Relaxed structures from a DFT study of Ga on Al's site at the threading screw (c-type) dislocation in AlN (P63mc)

They can include metastable forms and reference structures, such as a clean host or a free molecule. Learned potentials proposed many of the starting structures, and made any amorphous part.

The defect in the dipole's cell (Al335GaN336), relaxed in r2SCAN:
672
Lattice="17.0646 -18.8737 2.4891 20.2065 18.8737 -2.4891 0 0 9.9566" pbc="T T T"
N 26.643 11.684 -1.418
N 17.378 11.668 -1.328
N 15.844 14.321 -1.313
N 20.459 11.692 -1.205
N 23.552 11.695 -1.236
N 18.909 14.404 -1.1
Al 14.23 9.883 -1.019
N 22.005 14.404 -1.05
Al 26.67 9.882 -0.873
Al 15.802 7.218 -0.822
Al 17.353 9.879 -0.763
Al 15.798 12.534 -0.821
N 20.447 17.109 -0.797
Al 25.115 7.192 -0.746
Al 20.453 9.887 -0.653
Al 23.56 9.889 -0.69
Al 25.118 12.58 -0.675
Al 17.349 4.501 -0.555
Al 18.901 7.188 -0.646
Al 22.008 7.19 -0.62
Al 18.898 12.583 -0.622
Al 22.007 12.585 -0.574
Al 20.455 4.495 -0.465
Al 23.571 4.494 -0.52
Al 17.337 15.271 -0.516
Al 20.45 15.278 -0.39
Al 18.906 1.807 -0.229
Al 22.019 1.805 -0.221
N 4.911 4.507 -0.109
N 31.177 1.853 -0.007
Al 23.526 -0.884 0.116
Al 1.796 0.885 0.087
Al 4.894 0.884 0.089
Al 35.951 0.882 0.133
N 7.978 4.614 0.096
Al 14.122 -0.923 0.2
Al 7.937 0.928 0.25
N 9.333 2.074 0.173
N 32.829 4.517 0.209
Al 26.569 -0.933 0.304
Al 32.756 0.919 0.258
N 9.597 7.205 0.404
Al 15.771 -3.579 0.495
Al 25.079 -3.601 0.531
Al 6.451 3.596 0.481
N 11.156 9.89 0.548
N 11.068 -4.499 0.601
N 11.158 4.501 0.589
N 29.784 -4.508 0.681
Al 29.689 -1.496 0.728
Al 11.063 1.499 0.673
N 29.709 4.506 0.68
Al 12.668 -3.527 0.825
Al 7.978 6.348 0.809
N 12.709 7.202 0.762
Al 26.601 -6.348 0.9
Al 31.309 3.528 0.896
Al 9.446 3.771 0.883
N 28.188 7.195 0.88
N 14.258 9.897 0.882
Al 28.073 -3.771 0.962
N 12.873 1.959 1.04
N 26.633 9.879 1.026
N 7.978 -4.484 1.056
N 31.499 -1.962 1.103
N 26.616 4.493 1.123
N 14.282 4.551 1.098
N 15.817 7.208 1.079
N 17.361 9.898 1.135
N 15.805 12.599 1.074
Al 11.132 -6.283 1.179
N 9.561 -1.736 1.222
Al 11.117 6.302 1.169
N 25.081 7.191 1.15
N 20.45 9.895 1.248
N 23.54 9.897 1.21
N 25.09 12.597 1.227
Al 9.573 -8.987 1.319
Al 29.74 -6.303 1.276
N 4.9 -4.475 1.346
N 28.188 1.754 1.282
N 17.347 4.471 1.345
Al 29.781 6.285 1.28
N 18.901 7.181 1.254
N 21.993 7.185 1.281
Al 12.672 8.995 1.321
N 18.904 12.607 1.277
N 21.996 12.603 1.326
N 20.443 4.472 1.437
N 23.54 4.479 1.382
N 17.347 15.313 1.376
Al 9.565 -3.617 1.511
N 6.427 -1.774 1.527
Al 28.222 8.984 1.466
Al 14.221 11.687 1.478
N 20.446 15.304 1.508
Al 8.016 -6.298 1.551
Al 31.33 -3.677 1.636
N 34.397 -1.745 1.633
N 15.771 1.746 1.581
N 25.06 1.782 1.564
Al 28.205 3.632 1.581
Al 12.704 3.679 1.56
Al 14.236 6.341 1.577
Al 26.66 6.303 1.638
Al 15.787 9.004 1.623
N 3.346 -1.768 1.668
N 18.882 1.767 1.672
N 21.987 1.769 1.681
Al 25.104 8.986 1.718
Al 17.339 11.687 1.749
Al 26.652 11.653 1.665
Al 15.763 14.388 1.738
Al 17.335 6.294 1.814
Al 18.893 8.987 1.801
Al 22 8.99 1.835
Al 23.553 11.685 1.842
Al 6.467 -3.608 1.915
Al 15.773 3.604 1.916
Al 20.445 6.291 1.913
Al 23.552 6.296 1.862
Al 20.445 11.687 1.871
N 17.306 -0.932 1.993
N 20.427 -0.925 1.984
N 23.528 -0.929 2.02
N 1.791 0.926 1.988
N 4.897 0.931 1.994
N 35.941 0.933 2.027
Al 25.105 3.614 1.963
Al 18.88 14.384 1.976
Al 21.998 14.38 2.027
Al 3.355 -3.599 2.075
N 14.098 -0.977 2.12
N 7.943 0.942 2.115
Al 18.885 3.599 2.076
Al 21.996 3.6 2.09
Al 7.88 -0.885 2.224
N 26.574 -0.932 2.17
Al 10.67 -0.717 2.204
Al 29.322 0.742 2.243
Al 14.138 0.945 2.188
Al 26.527 0.902 2.249
N 32.735 0.977 2.178
N 18.864 -14.376 2.33
N 18.874 -3.612 2.262
N 21.989 -3.613 2.283
Al 4.889 -0.91 2.335
Al 32.76 -0.946 2.251
Al 17.318 0.909 2.338
Al 20.432 17.07 2.273
N 15.741 -14.373 2.421
N 20.431 -6.296 2.442
N 15.755 -3.618 2.391
N 25.099 -3.625 2.433
Al 1.794 -0.908 2.374
Al 35.948 -0.907 2.373
Al 20.432 0.909 2.371
Al 23.529 0.912 2.361
N 10.972 1 2.435
N 6.47 3.622 2.386
N 17.313 -11.687 2.513
N 20.424 -11.68 2.484
N 18.874 -8.989 2.52
N 17.32 -6.299 2.493
N 23.546 -6.304 2.541
N 29.594 -0.976 2.473
N 23.522 -11.647 2.606
N 15.767 -8.999 2.632
N 21.981 -8.979 2.555
N 14.2 -11.672 2.691
N 25.1 -8.996 2.739
N 14.209 -6.337 2.692
N 12.639 -3.68 2.73
Al 15.744 -1.768 2.73
Al 18.872 -1.782 2.667
Al 21.979 -1.782 2.687
Al 3.347 1.782 2.673
N 9.551 3.697 2.742
N 8.023 6.326 2.708
N 26.648 -6.322 2.8
N 28.177 -3.684 2.824
Al 25.061 -1.786 2.805
Al 6.431 1.786 2.774
Al 34.382 1.768 2.778
N 31.284 3.686 2.8
Al 17.312 -15.295 2.872
Al 20.417 -15.295 2.854
N 12.643 -8.988 2.886
Al 20.431 -4.478 2.917
Al 14.205 -15.294 3.039
Al 18.874 -12.598 3.032
N 11.076 -11.673 2.994
Al 17.33 -4.479 2.969
Al 23.532 -4.485 3.005
Al 9.49 1.851 3.046
Al 4.904 4.485 2.967
Al 15.771 -12.596 3.133
Al 21.968 -12.587 3.08
Al 17.333 -9.898 3.144
Al 20.426 -9.888 3.109
Al 18.882 -7.184 3.072
Al 21.976 -7.178 3.102
N 11.084 -6.299 3.08
Al 28.138 -1.835 3.112
N 11.158 6.277 3.069
Al 23.514 -9.871 3.226
N 9.534 -8.986 3.217
Al 15.792 -7.203 3.194
N 29.778 -6.278 3.176
Al 14.244 -4.537 3.177
Al 7.974 4.523 3.228
Al 32.889 4.538 3.249
N 29.736 6.308 3.182
N 12.71 8.972 3.221
Al 14.23 -9.888 3.325
Al 25.07 -7.198 3.285
Al 26.602 -4.516 3.3
Al 12.727 -1.957 3.316
Al 12.67 -12.581 3.376
N 9.423 -3.723 3.381
Al 31.372 1.962 3.381
N 28.072 3.742 3.449
N 28.191 8.995 3.367
N 14.267 11.672 3.376
Al 26.633 -9.878 3.478
Al 12.68 -7.199 3.477
N 7.956 -6.328 3.452
N 31.297 -3.521 3.535
N 12.672 3.524 3.457
N 14.251 6.272 3.471
N 26.606 6.338 3.539
Al 9.565 7.192 3.474
N 15.81 8.975 3.521
Al 11.123 -9.892 3.622
Al 28.186 -7.188 3.59
N 25.08 8.999 3.618
Al 11.124 9.888 3.628
N 17.369 11.678 3.645
N 26.635 11.673 3.566
N 15.838 14.381 3.622
Al 11.101 -4.511 3.666
Al 11.074 4.496 3.686
Al 29.749 4.517 3.748
N 17.35 6.267 3.713
N 18.907 8.975 3.7
N 21.997 8.985 3.736
N 23.547 11.701 3.743
Al 9.567 -7.206 3.837
Al 29.703 -4.493 3.774
N 6.426 -3.575 3.825
N 10.963 -1.374 3.8
N 15.789 3.561 3.807
N 20.446 6.273 3.813
N 23.534 6.282 3.764
N 20.456 11.692 3.773
N 29.608 1.383 3.85
N 25.069 3.586 3.872
Al 12.663 7.189 3.851
Al 28.216 7.207 3.95
N 18.91 14.397 3.878
N 22.008 14.405 3.928
N 3.336 -3.571 3.975
N 18.888 3.571 3.974
N 21.983 3.572 3.99
Al 14.228 9.881 3.961
N 7.901 -0.868 4.071
N 14.13 0.865 4.103
N 26.542 0.916 4.089
Al 26.661 9.88 4.109
Al 15.793 12.57 4.134
Al 7.966 -4.593 4.172
Al 9.285 -2.054 4.206
N 4.876 -0.877 4.235
N 32.751 -0.864 4.167
N 17.313 0.875 4.23
Al 14.2 4.486 4.152
Al 26.608 4.599 4.24
Al 15.778 7.189 4.155
Al 25.089 7.222 4.235
Al 17.341 9.88 4.21
N 20.465 17.106 4.175
N 1.785 -0.878 4.273
N 35.939 -0.874 4.266
N 20.43 0.879 4.269
N 23.521 0.877 4.262
Al 12.466 1.766 4.261
Al 27.936 2.071 4.258
Al 18.887 7.186 4.33
Al 20.446 9.887 4.325
Al 23.551 9.899 4.289
Al 25.116 12.584 4.303
Al 4.898 -4.502 4.424
Al 31.093 -1.772 4.356
Al 17.317 4.492 4.42
Al 21.994 7.195 4.359
Al 18.897 12.579 4.355
Al 22.004 12.587 4.404
Al 20.435 4.496 4.513
Al 23.538 4.506 4.462
Al 17.347 15.265 4.461
N 15.81 -1.824 4.625
N 18.899 -1.811 4.567
N 22.013 -1.81 4.588
N 3.375 1.809 4.573
Al 15.712 1.801 4.601
Al 20.456 15.276 4.584
Al 6.428 -1.808 4.664
N 25.13 -1.832 4.703
Al 34.341 -1.799 4.653
N 6.514 1.808 4.675
Al 18.866 1.805 4.741
Al 25.064 1.819 4.703
N 34.443 1.827 4.674
N 17.308 -15.26 4.772
N 20.423 -15.262 4.754
N 20.448 -4.498 4.817
Al 3.34 -1.807 4.751
Al 21.98 1.807 4.764
N 14.19 -15.255 4.934
N 18.876 -12.578 4.932
N 17.337 -4.506 4.868
N 23.572 -4.504 4.909
N 9.695 1.855 4.903
N 4.936 4.497 4.87
N 15.76 -12.574 5.033
N 21.985 -12.571 4.981
N 17.33 -9.896 5.044
N 20.437 -9.884 5.01
N 18.887 -7.194 4.973
N 21.998 -7.188 5.003
N 28.441 -1.863 4.986
N 23.544 -9.875 5.125
N 15.791 -7.225 5.093
N 14.27 -4.613 5.073
N 12.915 -2.072 5.149
Al 17.353 -0.883 5.065
Al 20.45 -0.884 5.062
Al 23.564 -0.88 5.106
Al 1.815 0.885 5.065
Al 4.93 0.881 5.078
Al 35.989 0.885 5.1
N 8.056 4.513 5.118
N 32.908 4.619 5.146
Al 17.304 -17.091 5.176
N 14.211 -9.875 5.223
N 25.114 -7.201 5.182
N 26.697 -4.511 5.193
Al 14.31 -0.927 5.226
Ga 26.783 -0.904 5.215
Al 8.125 0.922 5.179
N 31.555 2.079 5.213
N 12.651 -12.534 5.268
Al 18.895 -3.578 5.341
Al 32.947 0.929 5.287
Al 18.87 -14.396 5.407
N 26.669 -9.889 5.377
N 12.651 -7.202 5.38
Al 22 -3.58 5.359
N 9.61 7.192 5.372
Al 15.767 -14.395 5.499
N 11.092 -9.883 5.523
N 28.238 -7.203 5.489
Al 20.438 -6.277 5.521
Al 15.797 -3.595 5.457
Al 25.105 -3.586 5.53
Al 6.476 3.579 5.475
N 11.158 9.878 5.527
Al 17.331 -11.697 5.591
Al 20.425 -11.688 5.562
Al 18.884 -8.986 5.597
Al 21.978 -8.977 5.636
Al 17.344 -6.286 5.567
Al 23.54 -6.281 5.623
N 11.09 -4.499 5.566
N 11.179 4.498 5.58
N 29.732 4.508 5.649
Al 23.513 -11.671 5.693
Al 15.797 -9.001 5.712
N 9.538 -7.196 5.738
N 29.82 -4.511 5.669
Al 11.185 -1.498 5.651
Al 29.827 1.496 5.705
N 12.706 7.186 5.748
Al 14.235 -11.673 5.763
Al 25.082 -8.987 5.817
Al 14.27 -6.347 5.785
Al 9.579 3.526 5.804
Al 8.017 6.292 5.779
Al 26.645 -6.293 5.87
Al 12.802 -3.769 5.859
Al 28.225 -3.541 5.893
Al 31.443 3.77 5.934
N 28.187 7.211 5.851
N 14.262 9.876 5.86
Al 12.68 -8.992 5.963
N 9.374 -1.957 6.018
N 14.27 4.483 6.034
N 26.643 9.903 6.008
N 15.846 12.537 6.035
Al 11.125 -11.676 6.08
Al 11.131 -6.299 6.144
N 7.965 -4.548 6.076
N 28.016 1.96 6.072
N 26.609 4.556 6.144
N 15.812 7.184 6.051
N 25.079 7.213 6.135
N 17.37 9.871 6.109
N 12.686 1.736 6.2
Al 11.114 6.281 6.159
Al 29.778 6.305 6.248
N 18.905 7.174 6.231
N 20.455 9.891 6.226
N 23.543 9.906 6.189
N 25.103 12.609 6.203
Al 9.574 -8.989 6.294
Al 29.742 -6.29 6.268
N 4.899 -4.468 6.324
N 31.345 -1.748 6.287
N 17.348 4.473 6.323
N 21.997 7.184 6.26
Al 12.675 8.982 6.299
N 18.917 12.594 6.257
N 22.006 12.604 6.304
N 20.449 4.47 6.415
N 23.545 4.473 6.362
Al 28.229 8.999 6.445
Al 14.24 11.663 6.445
N 17.38 15.296 6.371
Al 9.543 -3.677 6.537
N 15.82 1.773 6.505
Al 12.682 3.616 6.49
Al 14.231 6.296 6.531
N 20.468 15.303 6.484
Al 8.011 -6.338 6.553
Al 31.32 -3.628 6.576
N 34.453 -1.775 6.556
N 6.476 -1.745 6.56
N 25.121 1.745 6.601
N 18.901 1.768 6.643
Al 28.187 3.678 6.605
Al 26.658 6.344 6.639
Al 15.789 8.983 6.596
Al 26.676 11.688 6.643
N 3.364 -1.765 6.652
N 22.007 1.765 6.665
Al 25.109 9.006 6.701
Al 17.363 11.65 6.727
Al 15.846 14.277 6.739
Al 17.338 6.292 6.792
Al 23.558 6.295 6.84
Al 18.902 8.976 6.779
Al 22.006 8.989 6.814
Al 23.565 11.692 6.82
Al 6.473 -3.603 6.895
Al 15.78 3.608 6.893
Al 25.117 3.604 6.943
Al 20.45 6.288 6.892
Al 20.458 11.681 6.851
N 17.352 -0.931 6.971
N 20.457 -0.926 6.963
N 23.583 -0.935 7.001
N 1.818 0.926 6.966
N 4.941 0.932 6.973
N 35.986 0.932 7.005
Al 18.912 14.372 6.956
Al 22.017 14.38 7.005
N 17.325 -17.061 7.075
Al 3.361 -3.597 7.057
N 14.306 -0.941 7.091
N 8.149 0.977 7.1
Al 18.892 3.599 7.051
Al 22.004 3.597 7.072
N 18.891 -3.612 7.242
N 26.797 -0.984 7.195
Al 8.109 -0.944 7.168
Al 30.193 -0.735 7.227
Al 11.576 0.718 7.181
Al 14.367 0.885 7.201
Al 26.753 0.939 7.218
N 32.943 0.939 7.15
N 18.879 -14.376 7.308
N 22.005 -3.615 7.259
Al 4.928 -0.908 7.318
Al 32.994 -0.89 7.258
Al 35.989 -0.909 7.346
Al 17.358 0.91 7.312
Al 20.453 0.908 7.349
Al 23.57 0.907 7.344
Al 20.472 17.068 7.258
N 15.766 -14.364 7.399
N 20.44 -6.298 7.421
N 15.779 -3.621 7.363
N 25.123 -3.624 7.425
N 11.276 -0.999 7.412
Al 1.813 -0.908 7.353
N 6.491 3.617 7.37
N 17.325 -11.683 7.491
N 20.436 -11.684 7.464
N 18.881 -8.991 7.499
N 21.991 -8.988 7.535
N 17.331 -6.301 7.469
N 23.554 -6.304 7.522
N 29.919 0.987 7.46
N 23.546 -11.679 7.59
N 15.777 -8.989 7.612
Al 18.901 -1.782 7.649
Al 3.374 1.782 7.648
N 14.224 -11.64 7.663
N 25.105 -9.005 7.714
N 14.226 -6.323 7.685
N 12.697 -3.696 7.718
Al 22.009 -1.784 7.661
Al 6.502 1.768 7.71
N 9.608 3.679 7.709
N 8.036 6.335 7.671
Al 20.433 -15.296 7.831
N 26.662 -6.343 7.76
N 28.24 -3.697 7.79
Al 15.817 -1.785 7.751
Al 25.136 -1.775 7.761
Al 34.453 1.786 7.799
N 31.338 3.693 7.793
Al 17.329 -15.293 7.851
N 12.648 -8.978 7.864
Al 17.345 -4.484 7.944
Al 20.443 -4.48 7.895
Al 4.915 4.477 7.948
Al 14.23 -15.277 8.001
Al 18.882 -12.597 8.01
N 11.089 -11.659 7.983
N 11.09 -6.274 8.046
Al 23.544 -4.483 7.988
Al 12.758 -1.85 8.023
Al 15.783 -12.586 8.107
Al 21.98 -12.597 8.062
Al 17.339 -9.895 8.124
Al 20.432 -9.891 8.088
Al 18.889 -7.186 8.051
Al 21.984 -7.183 8.08
Al 31.39 1.843 8.087
N 11.162 6.297 8.06
N 29.739 6.283 8.148
Al 23.526 -9.891 8.202
N 9.539 -8.966 8.196
Al 15.803 -7.197 8.181
N 29.785 -6.311 8.168
Al 14.274 -4.521 8.204
Al 26.631 -4.543 8.232
Al 8.002 4.535 8.157
N 12.712 8.981 8.199
Al 14.241 -9.868 8.305
Al 25.078 -7.207 8.255
Al 9.519 1.956 8.296
Al 32.915 4.521 8.275
N 28.196 8.982 8.345
N 14.268 11.669 8.346
Al 12.71 -12.525 8.364
N 7.997 -6.269 8.449
N 31.449 -3.735 8.443
N 9.576 -3.522 8.435
Al 28.158 -1.972 8.368
N 12.824 3.722 8.36
N 14.291 6.326 8.432
Al 26.635 -9.893 8.454
Al 12.684 -7.187 8.451
N 28.219 3.528 8.503
N 26.648 6.279 8.534
Al 9.566 7.194 8.458
N 15.822 8.992 8.497
Al 11.126 -9.876 8.604
Al 28.188 -7.202 8.574
Al 11.146 4.509 8.646
N 25.095 8.984 8.598
Al 11.122 9.881 8.606
Al 11.174 -4.494 8.664
Al 29.775 -4.521 8.738
Al 29.817 4.497 8.743
N 17.364 6.276 8.695
N 23.549 6.272 8.739
N 18.916 8.973 8.68
N 22.004 8.981 8.714
Al 9.585 -7.185 8.828
N 6.458 -3.56 8.786
N 29.912 -1.378 8.834
N 11.283 1.373 8.778
N 15.821 3.575 8.803
N 25.103 3.566 8.833
N 20.458 6.271 8.792
Al 12.68 7.202 8.818
Al 28.233 7.191 8.939
N 3.358 -3.57 8.955
N 14.346 0.867 9.048
N 18.911 3.571 8.951
N 22.006 3.571 8.97
Al 8.047 -4.484 9.13
N 8.117 -0.864 9.083
N 32.972 -0.869 9.107
N 26.754 0.87 9.138
Al 31.59 -2.056 9.246
Al 9.781 -1.765 9.24
N 4.934 -0.875 9.21
N 35.997 -0.876 9.247
N 17.371 0.877 9.211
N 20.46 0.879 9.248
N 23.575 0.874 9.236
Al 12.961 2.053 9.184
Al 26.688 4.491 9.197
Al 14.281 4.592 9.151
N 1.817 -0.878 9.251
Al 28.407 1.776 9.308
Al 4.93 -4.49 9.4
N 18.871 -1.809 9.549
N 3.347 1.811 9.547
Al 6.535 -1.8 9.58
N 21.985 -1.813 9.56
N 6.437 1.825 9.605
Al 15.819 1.808 9.641
Al 25.169 1.804 9.62
N 20.436 -15.262 9.731
Al 3.38 -1.804 9.722
N 15.733 -1.809 9.652
N 25.071 -1.83 9.654
Al 34.448 -1.807 9.692
N 34.364 1.811 9.701
N 17.322 -15.259 9.752
N 17.311 -4.498 9.847
N 20.432 -4.498 9.796
N 14.211 -15.251 9.906
N 18.877 -12.576 9.911
N 23.543 -4.512 9.886
N 12.552 -1.856 9.88
N 15.764 -12.568 10.009
N 21.988 -12.577 9.961
N 17.322 -9.886 10.024
N 20.432 -9.885 9.988
N 18.875 -7.19 9.952
N 21.986 -7.192 9.979
Al 20.431 -0.885 10.04
N 23.536 -9.884 10.099
N 15.766 -7.196 10.078
N 26.61 -4.62 10.127
N 14.191 -4.514 10.095
Al 17.316 -0.881 10.054
Al 17.331 -17.09 10.157
N 14.208 -9.871 10.204
N 25.087 -7.233 10.154
N 27.962 -2.082 10.195
N 12.664 -12.546 10.263
N 12.636 -7.193 10.349
Al 18.878 -3.578 10.319
Al 21.982 -3.58 10.338
Al 18.879 -14.394 10.386
N 26.665 -9.891 10.356
Al 15.779 -14.388 10.474
Al 20.427 -11.69 10.54
N 11.09 -9.884 10.501
N 28.222 -7.211 10.476
Al 20.429 -6.277 10.498
Al 17.332 -11.691 10.569
Al 18.88 -8.983 10.576
Al 21.973 -8.979 10.611
Al 17.331 -6.277 10.55
Al 23.527 -6.289 10.597
Al 23.516 -11.676 10.663
Al 15.787 -8.985 10.692
N 9.541 -7.19 10.725
Al 14.24 -11.67 10.751
Al 25.07 -9.004 10.795
Al 14.229 -6.293 10.757
Al 12.677 -8.983 10.942
Al 11.126 -11.681 11.052
N 17.297 -17.063 12.058
